Relaxed point defects in SrBiO3 (P21/c)

Each is one defect in a periodic cell, named by the atoms that it adds and removes. Nearby atoms may have rearranged, and its site needn't be the most stable one. Unless it was free, the lattice is the bulk crystal's, which may come from another functional.

One Sr vacancy (Bi16O48Sr15, charge -2), loosely relaxed in r2SCAN:
79
Lattice="-11.895 0 0.0002 -5.934 6.1284 8.4952 5.934 6.1284 -8.4952" pbc="T T T"
Bi -0.02 6.123 -8.486
O -5.331 6.383 -6.455
O 0.612 6.355 -6.463
Sr -2.899 5.773 -6.383
Sr 3.045 5.786 -6.402
O -7.768 7.523 -4.93
O -7.225 4.247 -4.735
O -1.276 4.279 -4.692
O -1.855 7.403 -4.741
Bi -2.982 3.075 -4.263
Bi -2.977 9.163 -4.261
Bi 2.963 9.17 -4.26
Bi 0.067 6.146 -4.174
Bi -6.055 6.159 -4.216
O 1.112 8.177 -3.978
O 1.721 4.674 -3.832
O -4.148 4.808 -3.797
O -4.713 8.013 -3.802
O -8.294 9.126 -2.255
O -8.242 2.716 -2.243
O -2.361 2.844 -2.23
O -2.348 8.907 -2.237
Sr -5.849 3.388 -2.136
Sr 0.102 3.386 -2.127
Sr -3.128 6.415 -2.14
Sr -5.853 9.519 -2.12
Sr 0.074 9.515 -2.139
O -6.355 5.876 -2.017
O -0.684 5.873 -2.019
O -10.737 1.73 -0.503
O -4.832 1.746 -0.494
O -4.813 7.904 -0.483
O -10.287 4.846 -0.354
O -4.194 4.957 -0.384
O -10.174 11.041 -0.433
O -4.222 11.079 -0.445
O -10.959 8.03 -0.32
Bi -8.895 3.103 -0.05
Bi -8.924 9.052 -0.079
Bi -2.974 3.082 0.02
Bi -5.952 6.144 0.016
Bi 0.001 6.134 -0.013
Bi -2.966 9.158 0.005
Bi -11.875 12.246 0.009
O -1.703 1.169 0.417
O -7.671 1.181 0.474
O -7.06 4.386 0.532
O -1.179 4.397 0.51
O -1.75 7.274 0.457
O -7.09 10.499 0.468
O -1.146 10.523 0.502
O -7.575 7.367 0.642
O -11.264 6.371 2.042
O -5.29 6.396 2.037
Sr -11.952 2.776 2.081
Sr -8.831 5.8 2.141
Sr -2.883 5.796 2.122
Sr -11.941 8.88 2.079
Sr -6.03 8.915 2.14
Sr -6.024 2.724 2.166
O -9.511 3.295 2.203
O -3.603 3.336 2.199
O -9.504 9.408 2.192
O -3.575 9.394 2.194
O -13.714 7.443 3.707
O -13.152 4.263 3.754
O -7.219 4.253 3.799
O -7.791 7.438 3.787
Bi -11.891 6.125 4.229
Bi -5.913 6.122 4.238
Bi -14.848 9.175 4.248
O -10.033 4.799 4.749
O -4.072 4.849 4.703
O -10.621 8.005 4.703
O -4.659 7.953 4.721
Sr -14.92 6.372 6.391
Sr -8.982 6.456 6.373
O -12.482 5.878 6.469
O -6.546 5.859 6.47

One Bi vacancy (Bi15O48Sr16, charge +1), loosely relaxed in r2SCAN:
79
Lattice="-11.895 0 0.0002 -5.934 6.1284 8.4952 5.934 6.1284 -8.4952" pbc="T T T"
Bi -0.043 6.109 -8.466
O -5.545 6.167 -6.556
O 0.573 6.25 -6.368
Sr 3.282 5.792 -6.181
Sr -3.147 5.873 -6.176
O -7.284 4.156 -4.643
O -1.146 4.269 -4.621
O -1.795 7.404 -4.608
O -7.915 7.494 -4.547
Bi -0.007 6.127 -4.247
O -3.993 4.762 -3.946
O 1.779 4.85 -3.885
O 1.131 7.986 -3.874
O -4.626 8.102 -3.849
Sr -5.895 3.694 -2.515
Sr -8.767 6.383 -2.319
Sr -3.297 6.464 -2.309
O -2.338 2.762 -2.2
O -8.347 2.861 -2.213
Sr 0.096 3.399 -2.108
O -0.589 6.004 -2.127
O -8.452 8.966 -2.093
O -2.431 8.993 -2.098
Sr -5.95 9.355 -2.12
Sr 0.051 9.446 -2.106
O -6.369 6.089 -1.937
O -10.695 1.651 -0.597
O -10.149 4.975 -0.527
O -10.185 10.918 -0.464
O -4.771 1.71 -0.402
O -4.175 4.986 -0.403
O -10.673 7.972 -0.369
O -4.719 7.969 -0.358
O -4.236 10.882 -0.428
Bi -8.923 3.062 0.001
Bi -2.974 3.063 0.001
Bi -11.866 6.144 -0.029
Bi -8.922 9.192 0
Bi -2.976 9.191 0.001
Bi -5.92 6.126 0.051
O -1.778 1.136 0.4
O -1.179 4.418 0.402
O -1.712 7.501 0.428
O -7.166 10.406 0.365
O -1.23 10.411 0.361
O -7.696 1.149 0.527
O -7.659 7.465 0.466
O -7.15 4.475 0.6
Sr -2.846 5.836 2.035
O -11.371 6.42 2.034
Sr -6.044 2.726 2.11
Sr -8.9 5.859 2.113
O -5.332 6.405 2.06
Sr -5.997 8.936 2.106
Sr -11.895 9.024 2.128
O -9.394 9.418 2.093
O -3.516 9.39 2.1
O -9.496 3.262 2.216
O -3.611 3.365 2.2
Sr -11.948 2.433 2.517
O -7.721 7.46 3.712
O -13.157 4.216 3.896
O -7.128 4.199 3.875
O -13.853 7.302 3.861
Bi -3.039 3.082 4.238
Bi -11.888 6.127 4.249
Bi -5.941 6.127 4.248
Bi -2.977 9.129 4.232
Bi -8.904 3.126 4.266
Bi -8.845 9.172 4.257
O -9.918 4.957 4.63
O -10.623 8.04 4.598
O -4.752 8.053 4.623
O -4.16 4.796 4.784
O -6.551 5.848 6.436
Sr -14.878 6.394 6.388
O -12.406 5.832 6.461
Sr -9.037 6.419 6.46
Bi -5.963 6.128 8.445

One Bi vacancy (Bi15O48Sr16, charge +3), relaxed in r2SCAN:
79
Lattice="-11.895 0 0.0002 -5.934 6.1284 8.4952 5.934 6.1284 -8.4952" pbc="T T T"
Bi -0.011 6.114 -8.468
O -5.6 6.18 -6.553
O 0.553 6.269 -6.356
Sr 3.299 5.809 -6.161
Sr -3.17 5.879 -6.184
O -7.299 4.152 -4.553
O -1.167 4.243 -4.594
O -1.801 7.423 -4.643
O -7.873 7.506 -4.531
Bi -0.007 6.127 -4.247
O -4.035 4.75 -3.962
O 1.152 8.01 -3.9
O -4.611 8.104 -3.941
O 1.785 4.829 -3.85
Sr -5.874 3.634 -2.441
Sr -8.743 6.375 -2.311
Sr -3.314 6.447 -2.332
Sr -5.918 9.328 -2.171
O -2.394 2.798 -2.11
O -8.357 2.869 -2.081
Sr 0.07 3.385 -2.103
O -0.57 5.983 -2.139
O -8.421 8.999 -2.091
O -2.426 8.991 -2.108
Sr 0.068 9.42 -2.103
O -6.311 6.077 -1.94
O -10.615 1.717 -0.522
O -10.11 4.791 -0.461
O -4.236 10.842 -0.474
O -10.223 10.915 -0.482
O -4.678 1.827 -0.392
O -4.169 4.862 -0.403
O -10.576 7.894 -0.415
O -4.681 7.92 -0.386
Bi -8.923 3.062 0
Bi -2.974 3.062 0.001
Bi -5.931 6.122 0.048
Bi -0.004 6.139 -0.026
Bi -8.925 9.191 0.001
Bi -2.973 9.192 0.001
O -1.78 1.263 0.404
O -1.271 4.299 0.393
O -7.268 10.485 0.413
O -1.267 10.464 0.389
O -7.733 1.334 0.463
O -7.229 4.408 0.523
O -7.621 7.469 0.482
O -1.712 7.539 0.474
Sr -6.018 2.739 2.106
O -9.485 3.256 2.083
O -3.556 3.329 2.11
Sr -2.84 5.845 2.098
Sr -8.935 5.889 2.122
O -5.369 6.342 2.053
O -11.454 6.376 2.076
Sr -6.016 8.962 2.104
O -9.424 9.384 2.092
O -3.522 9.392 2.109
Sr -11.926 9.053 2.173
Sr -11.97 2.493 2.441
O -7.137 4.216 3.846
O -7.739 7.448 3.808
O -13.168 4.249 3.871
O -13.85 7.317 3.959
Bi -8.879 3.113 4.236
Bi -3.016 3.073 4.237
Bi -11.889 6.127 4.248
Bi -5.941 6.127 4.249
Bi -3.003 9.142 4.261
Bi -8.868 9.18 4.258
O -9.924 4.94 4.534
O -10.612 8.007 4.624
O -4.143 4.806 4.689
O -4.743 8.035 4.653
O -12.324 5.877 6.42
O -6.514 5.912 6.444
Sr -14.843 6.367 6.374
Sr -9.042 6.409 6.4
Bi -5.952 6.133 8.449

One Bi vacancy (Bi15O48Sr16, charge -1), loosely relaxed in r2SCAN:
79
Lattice="-11.895 0 0.0002 -5.934 6.1284 8.4952 5.934 6.1284 -8.4952" pbc="T T T"
Sr -3.178 5.862 -6.592
Sr 3.297 5.773 -6.524
O 0.699 6.331 -6.29
O -5.554 6.189 -6.164
O -1.757 7.248 -4.782
O -1.108 4.333 -4.657
O -7.206 4.271 -4.638
O -7.734 7.265 -4.644
Bi -0.006 6.116 -4.297
Bi -2.981 3.065 -4.247
Bi 2.962 3.063 -4.247
Bi -5.989 6.152 -4.163
O 1.766 4.789 -3.792
O -4.328 4.867 -3.746
O 1.115 7.854 -3.744
O -4.78 7.82 -3.632
O -8.379 2.867 -2.168
O -6.649 5.846 -2.186
O -0.513 5.827 -2.231
Sr -2.984 6.399 -2.162
Sr -9.077 6.451 -2.171
Sr 0.01 3.256 -2.12
Sr -5.897 3.352 -2.131
Sr -5.868 9.54 -2.096
O -2.439 2.819 -2.043
O -8.268 8.87 -2.04
O -2.34 8.952 -2.038
Sr 0.093 9.8 -1.774
O -4.126 4.833 -0.548
O -4.807 1.945 -0.387
O -10.603 1.987 -0.394
O -9.959 4.942 -0.394
O -10.627 8.024 -0.389
O -4.732 8.048 -0.379
O -9.918 10.892 -0.391
O -4.105 10.922 -0.389
Bi -5.95 0.001 0.002
Bi -8.944 3.128 0.001
Bi -3.046 3.087 0.005
Bi -5.951 6.128 0.001
Bi -0.002 6.129 0.001
Bi -2.954 9.13 0.002
Bi -8.854 9.168 -0.004
O -7.796 1.334 0.389
O -1.98 1.366 0.392
O -7.166 4.208 0.381
O -1.273 4.234 0.391
O -1.942 7.313 0.395
O -7.094 10.312 0.389
O -1.296 10.272 0.396
O -7.773 7.426 0.551
Sr -11.994 2.457 1.776
O -9.561 3.305 2.04
O -3.632 3.388 2.041
O -9.462 9.44 2.045
Sr -6.033 2.717 2.097
Sr -6.002 8.904 2.134
Sr -11.912 8.999 2.119
Sr -2.822 5.807 2.175
Sr -8.914 5.856 2.159
O -11.386 6.429 2.233
O -5.249 6.411 2.187
O -3.521 9.391 2.17
O -7.12 4.438 3.634
O -13.015 4.402 3.746
O -7.573 7.389 3.746
O -13.665 7.47 3.795
Bi -8.917 3.064 4.248
Bi -2.97 3.065 4.248
Bi -5.911 6.106 4.164
Bi -11.895 6.141 4.299
O -4.168 4.991 4.647
O -4.695 7.985 4.641
O -10.791 7.924 4.657
O -10.142 5.01 4.783
O -6.348 6.069 6.165
O -12.598 5.926 6.293
Sr -15.196 6.485 6.523
Sr -8.724 6.397 6.595

One Bi vacancy (Bi15O48Sr16, charge -3), loosely relaxed in r2SCAN:
79
Lattice="-11.895 0 0.0002 -5.934 6.1284 8.4952 5.934 6.1284 -8.4952" pbc="T T T"
Bi -0.011 6.137 -8.472
O -5.409 6.301 -6.573
O 0.727 6.374 -6.471
Sr -3.089 5.814 -6.209
Sr 3.29 5.757 -6.21
O -1.153 4.174 -4.66
O -1.858 7.441 -4.738
O -7.947 7.48 -4.651
O -7.235 4.13 -4.64
Bi -0.008 6.126 -4.246
O -4.675 8.13 -3.852
O -3.963 4.776 -3.843
O 1.841 4.811 -3.754
O 1.138 8.079 -3.834
Sr -5.876 3.651 -2.457
Sr -8.826 6.44 -2.285
Sr -3.302 6.498 -2.284
O -2.307 2.744 -2.212
O -8.276 2.795 -2.204
O -8.353 8.98 -2.208
O -2.365 8.967 -2.221
Sr 0.093 3.409 -2.123
Sr -5.91 9.434 -2.142
Sr 0.062 9.496 -2.088
O -0.743 5.88 -2.024
O -6.504 5.952 -1.919
O -10.724 1.702 -0.622
O -4.866 1.787 -0.531
O -10.164 4.965 -0.541
O -10.749 7.852 -0.523
O -10.219 11.026 -0.541
O -4.279 11.033 -0.51
O -4.181 4.992 -0.433
O -4.843 7.915 -0.444
Bi -8.922 3.062 0.001
Bi -2.974 3.063 0.001
Bi -5.943 6.123 0.043
Bi -0.003 6.116 -0.023
Bi -8.921 9.191 0
Bi -2.975 9.192 0.001
O -1.769 1.133 0.431
O -1.105 10.465 0.444
O -7.681 1.157 0.542
O -1.084 4.341 0.532
O -7.626 7.356 0.544
O -1.668 7.352 0.509
O -7.091 10.526 0.52
O -7.12 4.423 0.624
O -11.278 6.423 2.016
O -5.26 6.401 2.046
Sr -6.042 2.716 2.125
Sr -8.868 5.828 2.123
Sr -2.84 5.799 2.083
Sr -6.011 8.886 2.088
O -9.566 3.327 2.206
O -3.644 3.383 2.213
Sr -11.936 8.951 2.151
O -9.491 9.403 2.207
O -3.584 9.417 2.224
Sr -11.968 2.473 2.456
O -7.77 7.422 3.73
O -13.17 4.246 3.828
O -7.179 4.241 3.789
O -13.816 7.339 3.807
Bi -8.915 3.099 4.239
Bi -3.027 3.08 4.245
Bi -11.889 6.127 4.248
Bi -5.941 6.127 4.247
Bi -8.858 9.175 4.25
Bi -14.859 9.156 4.259
O -9.958 4.918 4.682
O -10.609 8.008 4.667
O -4.699 8.011 4.709
O -4.113 4.834 4.77
O -6.621 5.854 6.45
Sr -14.907 6.425 6.378
Sr -9.042 6.455 6.41
O -12.499 5.833 6.479
Bi -5.941 6.131 8.455

One Bi vacancy (Bi15O48Sr16, charge -5), loosely relaxed in r2SCAN:
79
Lattice="-11.895 0 0.0002 -5.934 6.1284 8.4952 5.934 6.1284 -8.4952" pbc="T T T"
Bi 0.001 6.135 -8.471
O -5.502 6.336 -6.543
O 0.841 6.419 -6.279
Sr 3.322 5.76 -6.179
Sr -3.176 5.874 -6.173
O -7.213 4.079 -4.667
O -1.143 4.183 -4.703
O -1.853 7.443 -4.723
O -7.929 7.494 -4.651
Bi 0.05 6.133 -4.258
O -3.942 4.794 -3.811
O -4.682 8.158 -3.837
O 1.884 4.808 -3.699
O 1.156 8.071 -3.75
Sr -5.861 3.606 -2.459
Sr -3.272 6.51 -2.255
O -8.256 2.76 -2.212
O -2.251 2.754 -2.235
Sr -8.799 6.451 -2.229
O -2.336 8.938 -2.218
O -8.356 8.972 -2.212
Sr 0.117 3.462 -2.095
Sr -5.929 9.462 -2.077
Sr 0.065 9.507 -2.062
O -0.792 5.855 -1.97
O -6.472 5.907 -1.934
O -4.804 2.001 -0.656
O -10.78 1.75 -0.582
O -10.146 5.041 -0.555
O -4.172 10.943 -0.641
O -10.861 7.918 -0.47
O -10.212 11.066 -0.491
O -4.113 5.065 -0.369
O -4.869 7.91 -0.432
Bi -8.932 3.027 0.02
Bi -3.004 3.061 -0.035
Bi -5.94 6.103 0.037
Bi -0.007 6.116 -0.01
Bi -8.91 9.2 0.015
Bi -2.982 9.212 -0.013
O -1.85 1.082 0.376
O -7.055 10.307 0.403
O -1.095 10.445 0.426
O -7.683 7.284 0.473
O -7.875 1.196 0.602
O -0.982 4.307 0.582
O -7.092 4.387 0.615
O -1.679 7.306 0.55
O -11.23 6.429 1.992
O -5.277 6.403 2.05
Sr -6.065 2.669 2.107
Sr -8.878 5.798 2.117
Sr -2.849 5.76 2.053
Sr -11.921 8.894 2.09
Sr -6.013 8.864 2.067
O -9.574 3.32 2.211
O -3.69 3.371 2.233
O -9.499 9.458 2.213
O -3.61 9.45 2.241
Sr -11.98 2.54 2.428
O -7.757 7.435 3.675
O -7.15 4.223 3.773
O -13.204 4.26 3.777
O -13.858 7.308 3.797
Bi -8.905 3.106 4.249
Bi -11.917 6.113 4.247
Bi -8.839 9.193 4.24
Bi -3.038 3.076 4.251
Bi -5.943 6.128 4.253
Bi -14.859 9.14 4.26
O -9.906 4.954 4.619
O -10.584 8.016 4.635
O -4.713 8.02 4.74
O -4.123 4.828 4.811
O -12.548 5.79 6.337
O -6.64 5.846 6.426
Sr -14.897 6.424 6.397
Sr -9.061 6.479 6.399
Bi -5.971 6.146 8.456

One O vacancy (Bi16O47Sr16, charge +2), loosely relaxed in r2SCAN:
79
Lattice="-11.895 0 0.0002 -5.934 6.1284 8.4952 5.934 6.1284 -8.4952" pbc="T T T"
O -5.29 6.261 -6.505
Sr -2.833 5.803 -6.351
Sr 3.009 5.832 -6.418
O 0.537 6.348 -6.432
O -7.717 7.434 -4.898
O -7.229 4.247 -4.716
O -1.241 4.296 -4.66
O -1.857 7.467 -4.687
Bi -5.99 6.124 -4.266
Bi -2.979 3.075 -4.225
Bi 0.007 6.134 -4.214
O -4.788 8.109 -3.884
O 1.361 8.068 -3.854
O -4.157 4.782 -3.735
O 1.793 4.758 -3.741
O -8.355 2.807 -2.22
O -2.468 2.847 -2.192
O -2.422 8.942 -2.21
Sr 0.064 9.464 -2.178
Sr -5.874 3.339 -2.131
Sr 0.053 3.35 -2.141
Sr -9.036 6.424 -2.108
Sr -3.069 6.405 -2.136
O -8.257 8.936 -2.096
O -6.576 5.863 -2.034
Sr -5.815 9.482 -1.965
O -0.661 5.819 -1.944
O -10.208 11.021 -0.607
O -10.75 7.847 -0.539
O -10.776 1.761 -0.436
O -4.803 1.778 -0.421
O -10.21 4.915 -0.419
O -4.207 4.983 -0.361
O -4.78 7.827 -0.374
O -4.225 11.081 -0.398
Bi -5.954 0.012 0.002
Bi -8.908 3.067 -0.014
Bi -5.994 6.114 -0.008
Bi -8.926 9.173 -0.048
Bi -2.942 9.187 0.013
Bi 0.03 12.223 -0.045
Bi -2.968 3.102 0.062
Bi -11.893 6.126 0.063
O -7.689 1.17 0.424
O -1.691 1.163 0.377
O -7.686 7.322 0.439
O -7.096 10.498 0.44
O -1.127 10.491 0.388
O -7.078 4.353 0.467
O -1.666 7.371 0.52
O -1.161 4.463 0.776
Sr -11.859 2.615 2.02
Sr -3.062 5.933 2.049
O -11.175 6.504 2.049
Sr -6.015 2.761 2.144
O -3.623 3.355 2.104
Sr -8.796 5.839 2.148
O -5.519 6.368 2.145
Sr -11.914 8.943 2.099
Sr -6.054 8.926 2.14
O -9.45 3.327 2.209
O -9.39 9.33 2.202
O -3.58 9.392 2.205
O -13.774 7.372 3.815
O -7.12 4.31 3.867
O -7.675 7.347 3.88
Bi -14.763 3.095 4.198
Bi -11.864 6.117 4.194
Bi -2.969 9.175 4.231
Bi -8.932 3.094 4.258
Bi -5.969 6.149 4.27
O -4.241 5.026 4.578
O -9.995 4.892 4.709
O -10.749 7.852 4.68
O -4.792 7.966 4.652
O -6.544 5.915 6.348
Sr -14.893 6.432 6.331
O -12.432 5.879 6.433
Sr -9.009 6.458 6.418

One O vacancy (Bi16O47Sr16, charge +4), loosely relaxed in r2SCAN:
79
Lattice="-11.895 0 0.0002 -5.934 6.1284 8.4952 5.934 6.1284 -8.4952" pbc="T T T"
Bi -5.963 6.144 -8.451
Sr 2.959 5.711 -6.481
Sr -2.897 5.854 -6.384
O 0.494 6.327 -6.351
O -5.318 6.386 -6.436
O -7.261 4.288 -4.761
O -1.189 4.381 -4.606
O -1.762 7.356 -4.643
Bi -5.995 6.162 -4.28
Bi 0.004 6.127 -4.234
Bi -2.966 9.182 -4.237
O -4.35 4.929 -3.861
O 1.811 4.922 -3.858
O -4.691 8.004 -3.853
O 1.175 7.834 -3.798
O -8.332 2.887 -2.225
O -2.554 2.881 -2.154
Sr -3.064 6.381 -2.177
O -2.431 8.983 -2.195
Sr -0.004 3.304 -2.116
Sr -5.837 3.372 -2.116
O -0.538 5.883 -2.137
O -8.354 8.881 -2.104
Sr -5.884 9.476 -2.134
Sr 0.07 9.508 -2.109
O -6.566 5.894 -2.046
Sr -9.044 6.37 -1.984
O -4.23 4.936 -0.458
O -4.809 7.882 -0.486
O -4.785 1.742 -0.399
O -10.771 1.79 -0.404
O -10.715 7.888 -0.38
O -10.17 11.059 -0.433
O -10.211 4.878 -0.336
O -4.201 11.09 -0.326
Bi -8.879 3.064 -0.029
Bi -2.998 3.066 0.039
Bi -5.956 6.133 -0.019
Bi -0.015 6.13 0.004
Bi -2.983 9.149 -0.019
Bi -8.912 9.198 -0.025
O -7.678 1.189 0.371
O -1.205 4.395 0.391
O -7.701 7.327 0.439
O -1.712 7.339 0.404
O -7.118 10.495 0.385
O -7.09 4.377 0.459
O -1.156 10.519 0.463
O -1.684 1.25 0.63
Sr -11.812 2.884 1.979
O -5.399 6.363 2.023
Sr -6.032 2.79 2.135
O -3.562 3.339 2.124
Sr -2.946 5.874 2.077
O -11.331 6.305 2.135
Sr -11.928 8.913 2.103
Sr -6.058 8.888 2.112
O -9.379 9.403 2.111
O -9.347 3.239 2.188
Sr -8.813 5.842 2.153
O -3.554 9.322 2.206
O -13.652 7.359 3.792
O -7.712 7.428 3.815
O -7.186 4.247 3.905
O -12.971 4.323 3.855
Bi -14.836 3.062 4.242
Bi -11.892 6.119 4.233
Bi -14.849 9.188 4.238
Bi -8.934 9.178 4.227
Bi -5.935 6.131 4.256
O -10.749 7.892 4.608
O -10.092 4.9 4.661
O -4.639 7.99 4.702
O -4.085 4.725 4.759
O -12.429 5.9 6.346
Sr -14.948 6.419 6.366
Sr -8.985 6.409 6.37
O -6.515 5.976 6.493
Bi -11.893 6.131 8.481

One O vacancy (Bi16O47Sr16, charge -2), loosely relaxed in r2SCAN:
79
Lattice="-11.895 0 0.0002 -5.934 6.1284 8.4952 5.934 6.1284 -8.4952" pbc="T T T"
Bi -5.98 6.157 -8.433
O 0.626 6.427 -6.456
Sr 2.981 5.658 -6.439
Sr -2.851 5.788 -6.378
O -5.157 6.464 -6.298
O -7.178 4.237 -4.765
O -1.311 4.239 -4.69
O -1.863 7.405 -4.738
Bi -5.929 6.164 -4.295
Bi 2.967 9.113 -4.326
Bi -8.908 3.074 -4.243
Bi 0.025 6.175 -4.227
Bi -2.962 9.168 -4.221
O -4.266 4.933 -3.793
O 1.998 4.937 -3.812
O -4.681 7.981 -3.733
O 1.084 7.995 -3.726
O -2.452 2.863 -2.253
O -8.242 2.804 -2.238
O -8.241 8.863 -2.156
O -2.294 8.887 -2.212
Sr -5.814 3.414 -2.133
Sr -0.008 3.388 -2.132
Sr -3.066 6.409 -2.123
Sr -5.864 9.483 -2.091
Sr 0.11 9.559 -2.086
O -6.593 5.846 -2.045
O -0.611 5.866 -2.028
Sr -9.011 6.447 -1.97
O -4.815 1.746 -0.53
O -10.784 1.975 -0.461
O -4.236 4.941 -0.507
O -10.78 7.894 -0.456
O -4.846 7.858 -0.542
O -10.064 11.048 -0.513
O -10.165 4.954 -0.397
O -4.152 11.121 -0.4
Bi -8.911 3.047 -0.054
Bi -8.884 9.23 -0.059
Bi -5.942 6.114 -0.027
Bi -0.013 6.133 0.004
Bi -2.949 9.151 -0.004
Bi -3.018 3.025 0.114
O -7.678 1.16 0.431
O -1.155 4.389 0.44
O -7.685 7.261 0.42
O -7.041 4.369 0.493
O -1.745 7.279 0.477
O -7.018 10.449 0.481
O -1.201 10.349 0.553
O -1.781 1.361 0.969
Sr -11.817 2.865 1.973
O -11.254 6.338 2.032
O -5.351 6.411 1.988
Sr -6.116 2.757 2.128
O -3.801 3.468 2.102
Sr -8.799 5.792 2.083
Sr -2.947 5.815 2.135
Sr -11.953 8.83 2.129
Sr -6.063 8.83 2.141
O -9.425 3.316 2.226
O -3.633 9.365 2.232
O -9.539 9.453 2.216
O -13.061 4.274 3.648
O -7.795 7.394 3.74
O -7.202 4.26 3.81
O -13.764 7.413 3.758
Bi -11.932 6.06 4.219
Bi -8.938 9.173 4.212
Bi -5.965 6.111 4.272
O -4.008 4.744 4.721
O -10.655 8.037 4.666
O -4.689 8.064 4.734
O -10.058 4.766 4.773
O -6.667 5.905 6.34
Sr -14.937 6.42 6.338
Sr -9.055 6.464 6.291
O -12.526 5.81 6.454
Bi -11.869 6.124 8.487

One O vacancy (Bi16O47Sr16, charge -4), loosely relaxed in r2SCAN:
79
Lattice="-11.895 0 0.0002 -5.934 6.1284 8.4952 5.934 6.1284 -8.4952" pbc="T T T"
Sr -2.875 5.772 -6.37
Sr 3.027 5.787 -6.371
O 0.606 6.376 -6.399
O -5.264 6.333 -6.346
O -7.732 7.362 -4.85
O -7.181 4.261 -4.691
O -1.174 4.294 -4.746
O -1.858 7.374 -4.74
Bi -0.003 6.122 -4.251
Bi -2.984 3.065 -4.242
Bi -5.968 6.142 -4.243
O -4.84 8.048 -3.811
O 1.406 8.108 -3.84
O 1.844 4.825 -3.747
O -4.194 4.929 -3.691
O -8.265 2.777 -2.202
Sr -9.027 6.49 -2.163
O -2.311 8.923 -2.171
Sr 0.138 9.521 -2.201
O -2.297 2.808 -2.092
Sr -5.855 3.389 -2.131
Sr 0.091 3.393 -2.144
O -6.636 5.852 -2.126
Sr -3.046 6.462 -2.118
O -8.195 8.883 -2.126
O -0.658 5.822 -2.02
Sr -5.814 9.51 -1.974
O -10.729 7.924 -0.559
O -10.12 10.987 -0.56
O -4.782 1.869 -0.469
O -10.124 4.946 -0.48
O -4.75 7.928 -0.468
O -4.141 11.066 -0.479
O -10.823 1.922 -0.418
O -4.102 4.969 -0.442
Bi -8.925 3.07 -0.003
Bi -2.962 3.086 0.048
Bi -11.875 6.129 0.045
Bi -5.978 6.116 -0.022
Bi -8.924 9.182 -0.037
Bi -2.926 9.212 0.003
Bi -0.021 12.213 -0.01
O -7.801 1.16 0.429
O -7.089 10.386 0.428
O -1.798 1.229 0.53
O -7.071 4.242 0.492
O -7.766 7.349 0.477
O -1.709 7.362 0.5
O -1.167 10.416 0.617
O -1.176 4.399 0.762
Sr -11.915 2.589 2.015
Sr -3.047 5.913 1.996
Sr -6.01 2.724 2.128
O -3.695 3.433 2.132
Sr -8.778 5.798 2.13
O -5.407 6.404 2.12
O -11.134 6.477 2.078
Sr -6.07 8.855 2.11
O -9.551 9.477 2.086
O -9.573 3.351 2.166
Sr -11.938 8.874 2.161
O -3.64 9.408 2.195
O -13.773 7.353 3.708
O -7.131 4.259 3.784
O -7.745 7.335 3.764
Bi -14.727 3.168 4.202
Bi -11.933 6.053 4.2
Bi -14.855 9.168 4.243
Bi -8.931 3.077 4.252
Bi -5.953 6.119 4.266
O -10.895 7.808 4.717
O -4.716 7.976 4.733
O -10.06 4.901 4.772
O -4.123 4.942 4.761
O -12.575 5.79 6.341
O -6.64 5.827 6.362
Sr -14.945 6.461 6.396
Sr -9.014 6.494 6.368
Bi -11.892 6.14 8.47

One interstitial Sr atom (Bi16O48Sr17, charge +2), loosely relaxed in r2SCAN:
81
Lattice="-11.895 0 0.0002 -5.934 6.1284 8.4952 5.934 6.1284 -8.4952" pbc="T T T"
Sr -3.834 7.207 -6.593
O 0.519 6.258 -6.491
Sr 3.069 5.839 -6.418
O -6.066 6.453 -6.439
Sr -1.964 5.241 -6.264
O -1.958 7.465 -4.885
O -7.213 4.274 -4.722
O -7.902 7.469 -4.686
O -1.025 4.006 -4.48
Bi -6.104 6.164 -4.211
Bi -8.976 9.25 -4.165
O -4 4.849 -4.068
Bi 0.153 6.147 -4.136
O -4.763 8.091 -4.137
O 1.886 4.86 -3.712
O 1.252 7.994 -3.677
O -8.28 2.824 -2.253
Sr -3.054 6.389 -2.252
O -2.462 8.893 -2.258
Sr -5.846 3.365 -2.233
O -8.174 8.908 -2.227
Sr -5.791 9.552 -2.175
O -2.448 2.889 -2.141
Sr 0.035 3.34 -2.119
Sr -9.007 6.51 -2.112
Sr -0.041 9.436 -2.063
O -6.688 5.772 -2.018
O -0.59 5.933 -2.047
O -4.31 4.881 -0.658
O -4.788 7.786 -0.675
O -4.18 11.145 -0.55
O -10.187 4.981 -0.542
O -10.716 7.898 -0.459
O -4.955 1.888 -0.412
O -10.897 1.834 -0.248
Bi -8.877 3.32 -0.129
Bi -5.942 6.123 -0.071
Bi -8.835 9.188 -0.076
Bi -3.082 3.089 -0.013
Bi -0.007 6.185 -0.006
Bi -3.01 9.176 -0.028
O -1.964 1.069 0.142
O -10.138 11.327 0.051
O -1.098 10.384 0.295
O -1.21 4.486 0.437
O -7.651 7.343 0.417
O -1.707 7.389 0.391
O -6.836 10.323 0.35
O -7.709 1.016 0.467
O -7.123 4.451 0.563
O -5.264 6.342 1.922
O -11.303 6.392 2.014
Sr -6.068 2.709 2.087
Sr -2.829 5.892 2.066
Sr -11.824 8.982 2.081
Sr -12.208 2.987 2.161
O -9.584 3.471 2.153
Sr -8.847 5.957 2.177
Sr -5.941 8.701 2.158
O -9.2 9.206 2.197
O -3.598 9.469 2.216
O -3.65 3.385 2.328
O -13.659 7.532 3.648
O -7.153 4.226 3.831
O -13.27 4.382 3.824
O -7.743 7.329 3.96
Bi -8.92 3.15 4.22
Bi -11.922 6.195 4.241
Bi -2.954 9.195 4.221
Bi -5.838 6.047 4.26
Bi -8.849 9.134 4.292
O -10.051 4.86 4.713
O -10.603 8.013 4.654
O -4.609 7.964 4.737
O -4.142 4.726 5.11
Sr -8.913 6.449 6.306
O -12.532 5.928 6.439
O -6.462 5.861 6.388
Sr -14.972 6.478 6.586
Bi -11.823 6.14 8.414
Bi -6.09 6.135 8.445
